Relaxed structures from a DFT study of one Pd atom on free-standing graphene with a six-atom hole (one ring) whose 6 rim atoms each carry one F

They can include metastable forms and reference structures, such as a clean host or a free molecule. Learned potentials proposed many of the starting structures, and made any amorphous part.

A slab (C66F6Pd), relaxed in r2SCAN+rVV10:
73
Lattice="14.7285 0 0 -7.3642 12.7552 0 0 0 14" pbc="T T F"
F 1.49 0.875 5.541
F 7.352 11.027 5.54
F 13.198 0.884 5.66
C 2.542 1.472 6.106
C 7.36 9.817 6.104
C 0 7.092 6.204
C 2.457 7.084 6.223
C -1.226 7.796 6.207
C 1.225 7.795 6.185
C -1.224 9.209 6.199
C 1.221 9.208 6.204
C -2.452 9.918 6.226
C -0.001 9.918 6.207
C 3.691 0.718 6.331
C 2.473 2.843 6.336
C 1.228 4.973 6.269
C 0.001 5.676 6.265
C 2.462 5.673 6.272
C -2.457 7.084 6.273
C -3.683 7.789 6.298
C 3.682 7.786 6.271
C -3.675 9.209 6.25
C 3.671 9.204 6.267
C 6.138 9.191 6.334
C 8.588 9.198 6.329
C 2.449 9.915 6.264
C -2.449 11.332 6.252
C 0 11.34 6.274
C -1.224 12.049 6.3
C 6.14 0.705 6.433
C 4.914 1.423 6.446
C 12.237 1.438 6.425
C 3.694 3.547 6.437
C 1.235 3.564 6.391
C -1.222 4.972 6.357
C 3.684 4.966 6.402
C -2.458 5.673 6.37
C 4.909 5.669 6.449
C 4.905 7.08 6.401
C 9.823 7.084 6.431
C 6.139 7.781 6.436
C 8.588 7.787 6.444
C -4.899 9.915 6.354
C 4.895 9.903 6.389
C 2.447 11.326 6.356
C -3.673 12.039 6.356
C 1.222 12.046 6.369
C 8.584 0.704 6.508
C 7.361 1.414 6.505
C 4.916 2.837 6.47
C 7.364 2.836 6.541
C 6.143 3.545 6.514
C -1.212 3.568 6.537
C 6.139 4.958 6.508
C 8.59 4.959 6.541
C 11.046 4.968 6.509
C 7.365 5.661 6.513
C 9.82 5.673 6.505
C 7.365 7.078 6.469
C 3.667 12.02 6.535
C 11.032 0.7 6.619
C 9.805 1.419 6.601
C 9.814 2.837 6.584
C 12.274 2.85 6.621
C 8.588 3.544 6.557
C 11.037 3.554 6.603
C -4.822 11.287 6.584
C 0.027 2.95 6.688
C 4.822 11.257 6.685
F -5.863 11.887 7.167
F 0.076 1.74 7.266
F 5.894 11.82 7.263
Pd 12.298 1.41 8.46

A slab (C66F6Pd), relaxed in r2SCAN+rVV10:
73
Lattice="14.7285 0 0 -7.3642 12.7552 0 0 0 14" pbc="T T F"
F 13.205 0.857 5.543
F 7.343 11.008 5.543
F 1.499 0.867 5.658
C 12.154 1.454 6.107
C 7.335 9.8 6.108
C -2.49 7.067 6.225
C -0.032 7.075 6.204
C -1.258 7.778 6.186
C 1.194 7.778 6.207
C -1.254 9.191 6.204
C 1.191 9.192 6.199
C -0.032 9.901 6.207
C 2.419 9.901 6.226
C 11.005 0.7 6.332
C 12.223 2.825 6.337
C -1.26 4.955 6.27
C -2.495 5.655 6.274
C -0.034 5.658 6.265
C 2.425 7.066 6.274
C -3.715 7.769 6.274
C 3.65 7.772 6.301
C -3.704 9.187 6.269
C 3.642 9.192 6.252
C 6.108 9.181 6.333
C 8.558 9.174 6.338
C -2.482 9.898 6.264
C -0.033 11.323 6.273
C 2.417 11.315 6.252
C 1.191 12.032 6.3
C 8.556 0.688 6.434
C 2.459 1.421 6.424
C 9.782 1.406 6.448
C -1.267 3.546 6.391
C 11.002 3.529 6.439
C 11.012 4.949 6.404
C 1.189 4.955 6.356
C 2.425 5.656 6.37
C 4.873 7.067 6.435
C 9.791 7.063 6.405
C 6.107 7.769 6.449
C 8.557 7.764 6.44
C -4.928 9.886 6.391
C 4.866 9.898 6.356
C -2.479 11.309 6.355
C -1.255 12.029 6.369
C 3.64 12.021 6.356
C 6.112 0.686 6.509
C 7.335 1.396 6.507
C 7.332 2.818 6.545
C 9.78 2.819 6.473
C 8.553 3.528 6.517
C 1.18 3.551 6.536
C 6.106 4.942 6.545
C 8.557 4.941 6.512
C 3.65 4.951 6.51
C 7.331 5.644 6.518
C 4.876 5.655 6.508
C 9.787 5.651 6.452
C 7.331 7.061 6.474
C -3.7 12.003 6.535
C 3.663 0.683 6.618
C 4.891 1.402 6.602
C 2.423 2.833 6.619
C 4.882 2.819 6.587
C 3.659 3.536 6.604
C 6.107 3.527 6.561
C 4.789 11.269 6.586
C -0.058 2.932 6.686
C -4.855 11.24 6.685
F 5.829 11.87 7.169
F -0.107 1.722 7.265
F -5.927 11.803 7.264
Pd 2.394 1.383 8.457

A slab (C66F6Pd), relaxed in r2SCAN+rVV10:
73
Lattice="14.7285 0 0 -7.3642 12.7552 0 0 0 14" pbc="T T F"
F 2.351 1.447 5.248
F 13.185 0.835 6.102
F 7.226 11.035 6.268
C 2.464 1.367 6.715
C 12.158 1.47 6.691
C -1.255 4.989 6.848
C -2.486 7.101 6.84
C -1.249 7.801 6.833
C 7.31 9.793 6.812
C 12.234 2.842 6.892
C -1.257 3.571 6.93
C -2.485 5.687 6.864
C -0.023 5.678 6.892
C -0.026 7.096 6.867
C -3.716 7.809 6.868
C 1.207 7.797 6.905
C -3.726 9.238 6.863
C -1.249 9.219 6.859
C 1.206 9.208 6.903
C 8.574 9.207 6.906
C -4.939 9.941 6.903
C -2.464 9.93 6.893
C -0.014 9.922 6.88
C 2.433 9.915 6.947
C -2.43 11.338 6.943
C 0.003 11.337 6.915
C 2.438 11.33 6.946
Pd 1.047 0.002 7.012
C 3.741 0.686 6.976
C 6.152 0.706 7.042
C 11.019 0.715 6.966
C 11.014 3.551 7.016
C 1.203 4.968 6.985
C 11.019 4.97 6.982
C 2.433 5.664 7.027
C 9.797 5.67 7.032
C 2.433 7.085 6.974
C 9.797 7.092 6.977
C 3.656 7.786 7.026
C 8.568 7.787 7.021
C 3.651 9.204 6.996
C -1.211 12.049 6.954
C 1.221 12.049 6.951
C 3.655 12.041 7.048
C -3.623 12.069 7.014
C 8.584 0.706 7.055
C 4.934 1.417 7.05
C 7.366 1.418 7.086
C 9.802 1.425 7.064
C 2.423 2.815 7.095
C 4.898 2.825 7.103
C 7.348 2.833 7.122
C 9.795 2.841 7.063
C 1.211 3.548 7.099
C 3.639 3.518 7.133
C 6.114 3.536 7.14
C 8.569 3.547 7.104
C 3.647 4.946 7.133
C 8.57 4.959 7.101
C 7.338 5.659 7.138
C 4.879 7.068 7.142
C 7.34 7.077 7.114
C 6.108 9.184 7.08
C 4.872 9.914 7.121
C -0.057 2.962 7.198
C 6.114 4.955 7.168
C 4.878 5.655 7.163
C 6.111 7.767 7.158
C 4.794 11.287 7.323
C -4.898 11.387 7.282
F -0.139 1.723 7.746
F 5.822 11.922 7.913
F -5 11.304 8.752

A slab (C66F6Pd), relaxed in r2SCAN+rVV10:
73
Lattice="14.7285 0 0 -7.3642 12.7552 0 0 0 14" pbc="T T F"
F 2.434 1.317 5.249
F 7.313 11.005 6.097
F 13.169 0.74 6.26
C 2.415 1.453 6.718
C 7.349 9.797 6.685
C 12.136 1.434 6.802
C -2.459 7.054 6.834
C -1.235 7.775 6.83
C -3.672 9.177 6.845
C 12.262 2.823 6.896
C -1.226 3.508 6.898
C -1.227 4.912 6.86
C 1.24 4.984 6.942
C -2.461 5.634 6.861
C 0.001 5.658 6.891
C -0.006 7.065 6.856
C 2.455 7.091 6.912
C -3.683 7.762 6.858
C 1.22 7.784 6.876
C 3.68 7.79 6.946
C -1.233 9.187 6.864
C 1.212 9.196 6.898
C 3.665 9.203 6.939
C 8.578 9.177 6.884
C -4.902 9.883 6.925
C -2.46 9.898 6.889
C -0.011 9.904 6.902
C 2.436 9.906 6.941
Pd 0.523 0.909 7.007
C 2.465 2.9 6.978
C 11.027 3.528 7.01
C 1.276 3.587 7.015
C 3.693 3.567 7.049
C 11.039 4.94 6.967
C 3.687 4.977 7.04
C 2.464 5.684 6.952
C 9.808 5.651 7.022
C 4.904 7.083 7.05
C 9.813 7.06 6.973
C 8.582 7.766 7.006
C 6.128 9.187 6.961
C 4.889 9.902 7.041
C -2.461 11.315 6.983
C -0.013 11.321 6.97
C 2.431 11.317 6.99
C -1.245 12.032 7.025
C 1.205 12.031 7.021
C 3.648 0.694 7.098
C 6.107 0.688 7.131
C 8.56 0.693 7.135
C 11.007 0.698 7.071
C 4.865 1.395 7.133
C 9.78 1.41 7.149
C 4.896 2.832 7.101
C 9.799 2.82 7.104
C 6.119 3.529 7.136
C 8.57 3.527 7.128
C 6.128 4.95 7.116
C 8.58 4.944 7.091
C 7.355 5.649 7.096
C 4.911 5.673 7.081
C 7.357 7.065 7.055
C 6.134 7.778 7.058
C -3.689 12.032 7.099
C 3.655 12.018 7.114
C 7.335 1.399 7.157
C 7.348 2.819 7.161
C -4.829 11.228 7.196
C 0.049 2.822 7.281
C 4.806 11.264 7.316
F -5.944 11.776 7.742
F 5.869 11.837 7.907
F -0.078 2.782 8.751

A slab (C66F6Pd), relaxed in r2SCAN+rVV10:
73
Lattice="14.7285 0 0 -7.3642 12.7552 0 0 0 14" pbc="T T F"
Pd -4.972 11.369 5.54
F 1.437 0.954 6.737
F 7.256 11.033 6.736
F 13.194 0.885 6.834
C 2.509 1.516 7.316
C 7.305 9.823 7.314
C 12.154 1.486 7.416
C -3.706 9.219 7.394
C -1.257 9.228 7.438
C -4.942 9.923 7.378
C -2.483 9.936 7.411
C -2.473 11.354 7.395
C -3.701 12.073 7.38
C 3.664 0.753 7.465
C -0.033 5.694 7.529
C -2.488 7.1 7.491
C -0.033 7.111 7.484
C -3.715 7.805 7.488
C -1.258 7.814 7.455
C 1.192 7.814 7.491
C 1.188 9.227 7.485
C 8.543 9.204 7.462
C -0.032 9.937 7.456
C 2.416 9.936 7.529
C -0.029 11.359 7.493
C -1.253 12.069 7.49
C 6.11 0.726 7.631
C 11.004 0.734 7.646
C 4.885 1.446 7.645
C 2.437 2.87 7.612
C 12.23 2.857 7.646
C -1.257 4.986 7.554
C 1.193 4.991 7.564
C -2.491 5.688 7.566
C 2.426 5.692 7.599
C 2.423 7.104 7.551
C 9.789 7.1 7.628
C 3.647 7.807 7.599
C 8.553 7.801 7.642
C 3.637 9.226 7.563
C 6.097 9.209 7.61
C -4.906 11.335 7.573
C 2.417 11.35 7.554
C 1.192 12.067 7.567
C 8.555 0.724 7.701
C 7.331 1.432 7.727
C 9.781 1.44 7.749
C 4.883 2.857 7.737
C -1.256 3.574 7.67
C 1.194 3.582 7.666
C 3.66 3.568 7.734
C 11.007 3.563 7.749
C 3.65 4.987 7.729
C 11.014 4.983 7.7
C 9.789 5.689 7.725
C 4.87 7.1 7.729
C 7.33 7.097 7.735
C 6.104 7.8 7.732
C 4.859 9.93 7.665
C 3.64 12.055 7.67
C 7.332 2.854 7.794
C 9.783 2.854 7.775
C 6.11 3.564 7.797
C 8.555 3.563 7.802
C 6.106 4.977 7.816
C 8.558 4.977 7.793
C 4.874 5.689 7.778
C 7.332 5.68 7.796
C -0.029 2.955 7.896
C 4.79 11.301 7.895
F -5.865 11.888 8.34
F -0.02 1.747 8.46
F 5.841 11.898 8.459

A slab (C66F6Pd), relaxed in r2SCAN+rVV10:
73
Lattice="14.7285 0 0 -7.3642 12.7552 0 0 0 14" pbc="T T F"
F 2.394 1.474 5.248
F 13.19 0.844 6.107
F 7.23 11.04 6.272
C 2.477 1.378 6.719
C 12.165 1.479 6.703
C 7.318 9.801 6.824
C 12.243 2.851 6.904
C -1.248 3.58 6.942
C -1.246 4.998 6.865
C -2.475 5.697 6.881
C -0.014 5.688 6.912
C -2.477 7.11 6.858
C -0.017 7.105 6.89
C -3.707 7.818 6.885
C -1.24 7.81 6.855
C 1.216 7.806 6.931
C -3.717 9.247 6.88
C -1.24 9.229 6.883
C 1.215 9.218 6.93
C 8.583 9.216 6.918
C -4.93 9.95 6.914
C -2.455 9.94 6.914
C -0.006 9.932 6.907
C 0.011 11.346 6.945
Pd 1.057 0.007 6.965
C 3.75 0.696 6.996
C 11.027 0.724 6.982
C 11.023 3.56 7.033
C 1.212 4.978 7.005
C 11.028 4.979 6.999
C 2.441 7.095 7
C 9.806 7.101 6.994
C 8.577 7.796 7.038
C 3.66 9.214 7.02
C 2.441 9.924 6.973
C -2.421 11.347 6.968
C 2.447 11.34 6.971
C -3.614 12.079 7.033
C -1.202 12.059 6.983
C 1.23 12.059 6.979
C 6.161 0.715 7.073
C 8.594 0.715 7.082
C 4.943 1.427 7.077
C 7.375 1.428 7.115
C 9.811 1.435 7.085
C 2.431 2.823 7.109
C 4.907 2.835 7.128
C 7.357 2.842 7.149
C 9.805 2.85 7.083
C 1.22 3.557 7.113
C 8.578 3.557 7.127
C 8.579 4.968 7.122
C 2.442 5.673 7.05
C 9.806 5.679 7.05
C 7.35 7.086 7.134
C 3.665 7.795 7.052
C 6.116 9.193 7.097
C 4.881 9.923 7.14
C 3.665 12.05 7.066
C -0.048 2.97 7.209
C 3.648 3.527 7.154
C 6.124 3.546 7.166
C 3.656 4.955 7.157
C 6.123 4.964 7.193
C 4.887 5.664 7.189
C 7.348 5.669 7.16
C 4.888 7.077 7.167
C 6.12 7.776 7.179
C 4.805 11.297 7.338
C -4.892 11.398 7.284
F -0.126 1.728 7.747
F 5.835 11.933 7.92
F -5.024 11.329 8.752

A slab (C66F6Pd), relaxed in r2SCAN+rVV10:
73
Lattice="14.7285 0 0 -7.3642 12.7552 0 0 0 14" pbc="T T F"
F 7.348 11.047 5.263
F 13.304 0.92 5.501
F 1.412 0.834 5.758
C -1.218 7.822 5.947
C 1.235 7.819 5.945
C -1.214 9.236 5.935
C 1.232 9.234 5.927
C 7.37 9.836 5.854
C 0.01 9.944 5.926
C 12.212 1.504 6.011
C -2.451 7.113 6.007
C 0.008 7.118 5.966
C 2.464 7.105 6.007
C -3.676 7.817 6.043
C 3.69 7.809 6.035
C -3.667 9.237 6.009
C 3.681 9.229 5.991
C -2.441 9.945 5.981
C 2.46 9.943 5.961
C -2.436 11.358 6.03
C 0.013 11.367 5.981
C 2.461 11.358 6.002
C -1.209 12.075 6.047
C 1.236 12.076 6.034
C 2.559 1.496 6.145
C -1.22 5.003 6.102
C 1.23 4.993 6.121
C -2.455 5.703 6.09
C 0.008 5.702 6.055
C 2.466 5.694 6.103
C 6.147 9.217 6.085
C 8.6 9.221 6.076
C -4.89 9.945 6.127
C 4.903 9.931 6.114
C 3.682 12.061 6.149
C 3.717 0.734 6.211
C 6.159 0.731 6.185
C 8.603 0.732 6.183
C 11.055 0.742 6.164
C 7.38 1.44 6.231
C 9.828 1.448 6.245
C 12.268 2.876 6.237
C 3.691 4.991 6.238
C 11.052 4.997 6.229
C 9.828 5.7 6.248
C 4.913 7.106 6.18
C 7.372 7.105 6.233
C 9.831 7.112 6.179
C 6.147 7.807 6.203
C 8.596 7.813 6.194
C -3.66 12.053 6.19
C 4.935 1.447 6.254
C 2.469 2.867 6.299
C 4.924 2.862 6.295
C 7.375 2.862 6.292
C 9.824 2.863 6.283
C -1.225 3.602 6.285
C 1.226 3.589 6.33
C 3.7 3.573 6.308
C 6.152 3.571 6.302
C 8.596 3.572 6.297
C 11.043 3.578 6.287
C 6.148 4.984 6.298
C 8.598 4.986 6.295
C 4.916 5.694 6.251
C 7.373 5.689 6.283
C -4.821 11.308 6.408
C 4.819 11.293 6.378
C -0.009 3.005 6.593
F 5.847 11.872 7.013
F -0.056 1.851 7.29
Pd -6.22 12.175 7.364
F 8.413 10.845 8.737

A slab (C66F6), relaxed in r2SCAN+rVV10:
72
Lattice="14.7285 0 0 -7.3642 12.7552 0 0 0 14" pbc="T T F"
F 1.509 0.859 6.183
F 13.226 0.867 6.168
F 7.374 11.018 6.183
C 12.186 1.467 6.747
C 2.547 1.465 6.761
C 0.002 7.09 6.835
C -1.224 7.794 6.844
C 1.227 7.794 6.828
C 1.224 9.208 6.835
C 7.368 9.816 6.761
C 0.002 9.917 6.844
C -1.224 4.967 6.896
C 1.227 4.967 6.888
C -2.458 5.67 6.937
C 0.002 5.672 6.865
C 2.461 5.67 6.918
C -2.456 7.083 6.896
C 2.459 7.083 6.871
C 3.684 7.788 6.918
C -3.672 9.208 6.925
C -1.22 9.208 6.853
C 3.676 9.208 6.887
C -2.449 9.917 6.897
C 2.452 9.917 6.864
C -2.447 11.33 6.925
C 0.002 11.339 6.896
C 2.45 11.331 6.896
C 1.224 12.048 6.937
C 3.696 0.715 7.002
C 11.036 0.716 6.98
C 2.47 2.838 6.982
C 12.262 2.839 6.981
C -1.224 3.556 7.002
C 1.228 3.555 6.999
C -3.68 7.788 6.952
C 6.141 9.196 6.981
C 8.592 9.196 7.002
C -4.895 9.914 7.034
C 4.899 9.914 6.999
C -3.669 12.036 7.034
C -1.221 12.048 6.952
C 3.672 12.037 7.002
C 6.144 0.704 7.084
C 8.589 0.704 7.073
C 4.917 1.421 7.112
C 7.366 1.413 7.127
C 9.815 1.421 7.099
C 4.916 2.835 7.131
C 9.817 2.835 7.13
C 3.692 3.544 7.094
C 11.04 3.544 7.099
C 3.684 4.964 7.057
C 11.048 4.964 7.073
C 4.909 5.669 7.108
C 9.823 5.669 7.127
C 4.907 7.082 7.056
C 7.366 7.08 7.131
C 9.826 7.082 7.084
C 6.14 7.785 7.094
C 8.591 7.785 7.111
C 7.366 2.835 7.173
C 0.002 2.935 7.229
C 6.143 3.544 7.167
C 8.588 3.544 7.17
C 6.14 4.958 7.165
C 8.592 4.957 7.173
C 7.366 5.662 7.167
C 4.823 11.285 7.229
C -4.82 11.286 7.263
F 0.001 1.732 7.806
F -5.864 11.888 7.832
F 5.864 11.887 7.805
